Relaxed surfaces of La3Au3Ni (R-3)

Miller indices refer to the conventional cell with roughly a = 13.8 Å, c = 6.1 Å. A slab's termination, or an adsorbate's site, needn't be the most stable one. Unless it was free, the lattice is the bulk crystal's, which may come from another functional.

A (11-20) slab (12 Au, 12 La and 4 Ni atoms), relaxed in r2SCAN+rVV10 with the first 12 atoms held:
28
Lattice="6.0096 0 0 2.0032 8.0413 0 0 0 29.6309" pbc="T T F"
La 5.426 1.635 12.129
Au 2.313 0.635 12.496
La 5.426 5.903 13.002
Au 2.313 6.72 13.684
La 2.587 3.517 13.798
Au 4.316 0.686 14.784
Au 5.7 3.335 14.847
La 1.42 0.504 15.833
Au 3.697 5.341 15.947
La 6.593 6.159 16.629
Au 1.694 3.386 17.135
La 4.59 2.386 17.502
Au 2.677 4.621 8.063
Au 5.596 1.155 9.124
La 5.667 4.378 9.17
La 2.536 1.982 9.555
Au 5.73 7.291 10.259
La 2.685 6.453 10.483
Ni 3.765 3.94 11.227
Ni 1.323 3.96 11.283
Ni 2.683 0.06 18.348
Ni 0.241 0.081 18.404
La 3.325 5.609 19.148
Au 6.289 4.771 19.372
La 1.471 2.039 20.076
Au 4.42 2.865 20.507
La 6.353 7.683 20.461
Au 3.333 7.441 21.568

A (11-20) slab (12 Au, 12 La and 4 Ni atoms), relaxed in r2SCAN+rVV10 with the first 10 atoms held:
28
Lattice="6.0096 0 0 2.0032 8.0413 0 0 0 28.5817" pbc="T T F"
La 5.426 5.903 11.953
Au 2.313 6.72 12.635
La 2.587 3.517 12.749
Au 4.316 0.686 13.735
Au 5.7 3.335 13.798
La 1.42 0.504 14.784
Au 3.697 5.341 14.897
La 6.593 6.159 15.58
Au 1.694 3.386 16.085
La 4.59 2.386 16.452
Au 5.575 1.248 8.034
La 5.644 4.427 8.27
La 2.518 2.018 8.506
Au 5.736 7.375 9.189
La 2.691 6.595 9.451
Ni 3.7 4.037 10.08
Ni 1.342 4.073 10.187
La 5.416 1.76 11.085
Au 2.301 0.688 11.402
Ni 5.224 8.024 17.365
Ni 7.694 8.023 17.411
La 3.409 5.803 17.977
Au 6.297 4.722 18.322
La 1.469 1.83 18.905
Au 4.383 2.815 19.513
La 6.418 7.493 19.867
Au 2.239 4.634 20.433
Au 3.423 7.27 20.659

A (4-3-11) slab (24 Au, 24 La and 8 Ni atoms), relaxed in r2SCAN+rVV10 with the first 24 atoms held:
56
Lattice="8.984 0 0 -0.8679 12.8152 0 0 0 26.6505" pbc="T T F"
Au 4.944 11.8 11.424
La 3.535 5.122 11.649
Au 0.501 9.89 11.573
Au 2.275 1.908 11.902
La 7.356 7.194 11.951
Ni 6.304 4.515 12.204
La 3.806 9.115 12.246
La 7.934 12.731 12.163
La 5.253 1.837 12.458
Au 1.349 7.123 12.507
La 0.089 3.909 12.76
Au 2.255 11.956 12.836
Au 6.796 10.046 12.985
Ni 4.964 6.773 13.666
Au 3.132 3.5 14.347
Au 7.673 1.59 14.496
La 0.855 9.637 14.572
Au -0.405 6.424 14.825
La 4.676 11.709 14.874
La 6.122 4.432 15.086
Ni 3.624 9.031 15.127
La 1.994 0.815 15.169
La 2.573 6.353 15.381
Au 7.653 11.638 15.43
La 1.477 2.802 8.564
Au 3.312 5.268 8.686
La 6.57 0.665 8.862
La 6.412 4.768 8.916
Au 7.834 7.423 8.866
Au 4.005 10.206 9.189
Ni -0.777 12.739 9.22
La 1.8 7.909 9.358
Au 4.275 2.512 9.594
La 7.069 10.205 9.596
Au 4.977 7.488 9.775
La 1.916 12.325 9.906
Au 0.468 5.284 10.037
Ni 0.036 1.987 10.35
Ni 6.962 2.992 10.578
La 6.347 8.386 15.628
Au 0.414 3.724 15.92
Au 4.982 1.641 15.99
Ni 2.601 10.738 16.684
Au 0.684 8.175 17.251
La 8.14 1.352 17.399
Ni 2.845 0.154 17.508
Au 5.061 6.049 17.567
La 3.004 3.285 17.664
Au 6.008 11.084 17.766
La 8.187 5.654 18.052
Au 6.021 3.293 18.222
La 3.703 8.877 18.21
La 0.064 10.931 18.215
Au 2.26 6.102 18.476
Au 6.897 8.449 18.533
La 4.857 0.147 18.82

A (01-12) slab (24 Au, 24 La and 8 Ni atoms), relaxed in r2SCAN+rVV10 with the first 22 atoms held:
56
Lattice="8.287 0 0 0 13.9279 0 0 0 26.6832" pbc="T T F"
Au 3.161 10.477 11.223
La 7.455 2.464 11.372
La 4.249 4.5 11.776
Au 0.256 10.414 11.925
La 5.587 8.632 12.109
La 1.972 13.132 12.071
Au 7.112 5.801 12.207
Au 2.21 2.351 12.412
Ni 7.561 0 13.032
Ni 3.417 6.964 13.032
Au 4.624 11.577 13.651
Au 8.009 8.127 13.857
La 4.862 0.796 13.993
La 1.248 5.296 13.955
Au 6.578 3.513 14.138
La 2.585 9.428 14.288
La 7.666 11.464 14.692
Au 3.673 3.45 14.841
La 0.717 1.668 15.025
La 5.389 6.168 14.986
Au 2.242 12.765 15.122
Au 5.627 9.315 15.328
Au 1.186 8.251 8.111
Au 6.184 11.615 8.122
La 6.21 0.759 8.201
La 2.726 5.519 8.248
Au 7.984 3.348 8.435
La 4.134 9.312 8.608
Au 5.013 3.484 8.931
La 0.903 11.474 8.925
La 6.806 6.096 9.136
La 2.172 1.718 9.239
Au 3.683 12.785 9.182
Au 7.117 9.22 9.484
Ni 4.13 6.937 10.201
Ni 8.209 13.915 10.18
Au 1.221 4.653 10.68
Au 4.617 1.155 10.88
La 1.388 7.763 11.092
La 6.103 12.267 11.096
Ni 6.864 0.037 15.336
Ni 2.952 7.065 15.367
Au 8.011 4.648 16.625
La 4.675 12.186 16.805
Au 3.184 1.133 16.893
Ni 1.614 6.354 17.032
La 7.999 8.02 17.086
Au 1.838 10.411 17.096
La 5.9 2.472 17.155
Ni 7.23 13.721 17.563
Au 7.262 10.966 17.708
La 2.67 4.252 17.766
La 3.781 8.16 17.798
Au 0.476 2.064 18.024
Au 5.597 5.634 17.974
La 1.165 13.063 18.249

A (02-21) slab (18 Au, 18 La and 6 Ni atoms), relaxed in r2SCAN+rVV10 with the first 14 atoms held:
42
Lattice="8.984 0 0 -1.8121 8.7994 0 0 0 28.0835" pbc="T T F"
La 0.182 2.864 12.077
Ni 0 0 12.4
La 6.99 5.935 12.723
La 0.957 8.296 13.05
Au 1.311 5.329 13.551
Au 4 6.748 13.59
La 3.732 3.319 13.967
Au 6.709 2.77 14.084
Ni 1.34 1.644 14.528
Au 4.955 0.518 14.973
La 6.12 8.769 15.09
Au 5.852 5.339 15.467
Au -0.443 6.759 15.505
La -0.089 3.792 16.007
La 4.784 7.789 8.197
La 4.582 2.692 8.683
La 7.765 4.808 8.727
Au 7.546 1.788 9.278
Au 1.455 3.325 9.266
La 1.212 0.215 9.442
Ni 5.524 5.503 9.541
Au 2.309 8.317 9.832
Ni 6.372 7.617 10.442
Au 0.357 6.28 10.744
La 3.254 5.45 10.833
Au 3.227 2.039 11.234
Au 5.952 3.496 11.273
La 6.178 0.509 11.802
La 2.856 6.26 16.257
Ni 2.607 3.329 16.829
La 2.409 0.489 16.905
La 5.431 2.819 17.303
Au 4.106 8.59 17.807
Au 8.444 1.159 18.031
Au 0.572 5.921 18.323
La 6.551 6.677 18.277
Ni 3.492 4.915 18.485
Au 7.69 3.851 18.951
Au 4.026 1.231 19.481
La 1.603 3.079 19.517
Au -0.256 8.48 19.661
La 2.675 7.077 19.998

A (3-2-12) slab (30 Au, 30 La and 10 Ni atoms), relaxed in r2SCAN+rVV10 with the first 20 atoms held:
70
Lattice="8.984 0 0 2.68 14.9305 0 0 0 26.7871" pbc="T T F"
Au 4 6.129 11.441
La 9.941 7.766 11.364
La 7.354 11.272 11.392
Au 5.852 4.243 12.838
La 8.895 2.606 12.914
La 5.178 14.031 12.886
Au 8.541 5.593 13.279
Au 4.897 10.609 13.288
La 10.904 11.168 13.333
Ni 2.68 1.938 13.394
Ni 8.512 9.403 13.394
La 6.12 7.638 13.454
Au 3.143 8.197 13.499
Au 8.483 13.214 13.508
La 5.449 1.27 13.873
La 2.862 4.775 13.901
Au 11.172 14.563 13.949
Au 4.04 12.677 15.347
La 9.67 7.534 15.395
La 7.083 11.04 15.423
Au 3.411 2.398 7.823
La 2.476 11.834 8.001
La 6.204 0.551 8.095
Au 5.936 3.605 8.292
La 3.67 5.965 8.439
Au 1.999 8.666 8.356
La 7.809 9.039 8.354
La 9.399 2.94 8.597
Au 9.528 6.244 8.565
Au 5.724 11.411 8.607
Au 8.426 12.513 8.704
La 5.164 14.494 8.975
Ni 8.846 0.591 9.308
Ni 5.869 7.461 9.898
Au 10.119 10.661 10.29
La 7.19 5.349 10.396
La 4.227 9.237 10.409
Au 6.892 2.063 10.699
La 3.885 2.807 10.799
Au 3.923 12.168 10.777
Au 7.541 14.745 10.916
Au 1.415 4.702 10.955
La 10.429 13.936 11.033
Ni 1.48 1.208 11.077
Ni 7.454 8.641 11.193
Ni 9.57 10.166 15.594
Ni 3.88 2.668 15.71
La 6.595 4.87 15.754
Au 6.625 14.104 15.832
Au 9.483 4.061 15.871
La 1.475 1.068 15.988
Au 4.117 6.638 16.01
Au 7.452 1.813 16.088
La 3.813 9.569 16.378
La 9.834 13.457 16.391
Au 6.905 8.145 16.498
Ni 2.171 11.346 16.889
Ni 5.498 3.285 17.479
La 2.876 4.312 17.812
Au 8.598 6.294 18.083
La 4.945 0.935 18.19
Au 2.316 7.395 18.18
Au 7.496 12.562 18.222
La 4.37 12.841 18.348
La 9.215 9.767 18.433
Au 6.041 10.14 18.432
Au 8.408 0.271 18.495
La 8.14 3.325 18.692
La 5.564 6.972 18.786
Au 1.949 1.478 18.964
